Relaxed structures: In0.6875Al0.0625Ga0.25As/In0.5Al0.25Ga0.25As0.9375Sb0.0625 on InP(001)

Each layer is strained to the substrate's lattice, and an alloy is one quasirandom cell.

Bulk In0.5Al0.25Ga0.25As0.9375Sb0.0625, strained in its (001) plane (4 Al, 15 As, 4 Ga, 8 In and 1 Sb atoms), relaxed in r2SCAN+rVV10:
32
Lattice="8.3226 0 0 0 8.3226 0 0 0 11.817" pbc="T T T"
Ga 4.205 0.038 0.798
In 8.298 0.045 0.757
Al 4.195 4.136 0.787
Al 8.295 4.124 0.768
As 2.074 4.032 2.078
As 2.179 0.121 2.186
As 6.255 4.151 2.184
As 6.163 0.016 2.289
Al 2.109 2.112 3.623
Ga 6.214 2.116 3.634
In 2.038 6.211 3.559
Ga 6.28 6.216 3.574
As 0.002 2.079 4.937
As 4.157 2.191 5.047
As 8.217 6.244 5.049
Sb 4.26 6.15 5.189
In 8.276 0.041 6.588
In 8.28 4.119 6.585
In 4.189 0.139 6.68
Al 4.189 4.017 6.684
As 2.161 4.134 8.036
As 2.049 0.01 8.153
As 6.151 4.027 8.154
As 6.259 0.117 8.267
In 2.1 2.109 9.686
Ga 6.227 2.108 9.685
In 2.123 6.2 9.655
In 6.206 6.204 9.658
As 8.218 2.198 11.092
As 4.271 2.086 11.194
As 0.003 6.133 11.19
As 4.166 6.246 11.304

A superlattice of the two layers (9 Al, 46 As, 12 Ga, 27 In and 2 Sb atoms), relaxed in r2SCAN:
96
Lattice="8.3226 0 0 0 8.3226 0 0 0 35.7829" pbc="T T T"
Ga 8.306 4.137 0.593
In 8.306 0.015 0.656
In 4.163 0.114 0.75
Al 4.165 4.037 0.729
As 2.046 4.142 2.016
As 6.267 4.108 2.028
As 6.263 0.021 2.282
As 2.047 8.322 2.27
In 2.044 2.153 3.734
In 6.244 6.148 3.696
In 2.073 6.152 3.74
In 6.274 2.152 3.765
As 4.154 2.185 5.289
As 4.183 6.13 5.315
As 8.296 6.129 5.326
As 0.005 2.182 5.351
In 4.184 0.013 6.777
Ga 4.177 4.14 6.76
Ga 8.304 4.152 6.785
In 8.299 8.321 6.798
As 2.084 4.161 8.093
As 6.236 4.077 8.183
As 2.085 8.314 8.319
As 6.238 0.101 8.41
In 2.082 2.153 9.772
Ga 6.243 2.162 9.77
In 2.082 6.162 9.776
In 6.24 6.179 9.775
As 4.26 2.199 11.249
As 8.228 2.2 11.258
As 0 6.138 11.348
As 4.161 6.14 11.341
Al 4.18 4.152 12.745
In 4.181 0.027 12.75
In 8.306 0.027 12.762
Ga 8.303 4.149 12.774
As 2.102 4.14 14.107
As 6.221 4.176 14.139
As 2.087 0.015 14.308
As 6.239 8.312 14.34
In 2.119 2.14 15.812
In 6.213 2.142 15.787
In 2.107 6.181 15.79
In 6.222 6.182 15.841
As 8.313 2.208 17.313
As 4.184 2.104 17.439
As 0.017 6.133 17.376
As 4.152 6.232 17.463
Ga 4.178 0.021 18.806
In 8.318 0.041 18.773
Al 8.319 4.136 18.792
Al 4.173 4.156 18.818
As 2.073 4.058 20.135
As 2.179 0.109 20.231
As 6.257 4.153 20.19
As 6.159 0.017 20.284
Ga 6.214 2.116 21.647
In 2.038 6.218 21.627
Ga 6.283 6.219 21.586
Al 2.11 2.116 21.651
As -0.001 2.079 22.965
As 4.16 2.192 23.075
As 8.204 6.249 23.089
Sb 4.278 6.151 23.226
In 8.271 0.046 24.627
In 8.277 4.118 24.62
In 4.191 0.141 24.713
Al 4.193 4.016 24.718
As 2.164 4.134 26.074
As 2.051 0.008 26.188
As 6.148 4.027 26.198
As 6.255 0.118 26.309
In 2.106 2.106 27.726
Ga 6.225 2.106 27.729
In 2.128 6.201 27.701
In 6.204 6.205 27.704
As 8.219 2.197 29.127
As 4.274 2.08 29.249
As 0.004 6.133 29.234
As 4.169 6.251 29.365
In 8.295 0.049 30.616
Al 8.292 4.118 30.623
Ga 4.211 0.041 30.696
Al 4.198 4.133 30.654
As 2.07 4.018 31.926
As 2.16 0.132 32.066
As 6.26 4.144 32.052
As 6.189 0.016 32.189
In 2.01 6.197 33.395
Al 2.093 2.128 33.506
Ga 6.235 2.128 33.535
Ga 6.302 6.196 33.46
As 0.011 2.157 34.887
As 4.15 2.184 34.917
Sb 4.231 6.153 35.007
As 8.24 6.158 34.955
